Relaxed crystal structures

DyTl7 (Fm-3m), relaxed in r2SCAN:
{"group": "Fm-3m", "cell": {"a": 9.651}, "sites": [["Dy", "4a", 0, 0, 0], ["Tl", "4b", 0.5, 0.5, 0.5], ["Tl", "24d", 0, 0.25, 0.25]]}

Cu7Ge (Fm-3m), relaxed in r2SCAN:
{"group": "Fm-3m", "cell": {"a": 7.241}, "sites": [["Cu", "4a", 0, 0, 0], ["Cu", "24d", 0, 0.25, 0.25], ["Ge", "4b", 0.5, 0.5, 0.5]]}

HgPb7 (Fm-3m), relaxed in r2SCAN:
{"group": "Fm-3m", "cell": {"a": 9.893}, "sites": [["Hg", "4a", 0, 0, 0], ["Pb", "4b", 0.5, 0.5, 0.5], ["Pb", "24d", 0, 0.25, 0.25]]}

Ni7As (Fm-3m), relaxed in r2SCAN:
{"group": "Fm-3m", "cell": {"a": 7.033}, "sites": [["Ni", "4a", 0, 0, 0], ["Ni", "24d", 0, 0.25, 0.25], ["As", "4b", 0.5, 0.5, 0.5]]}
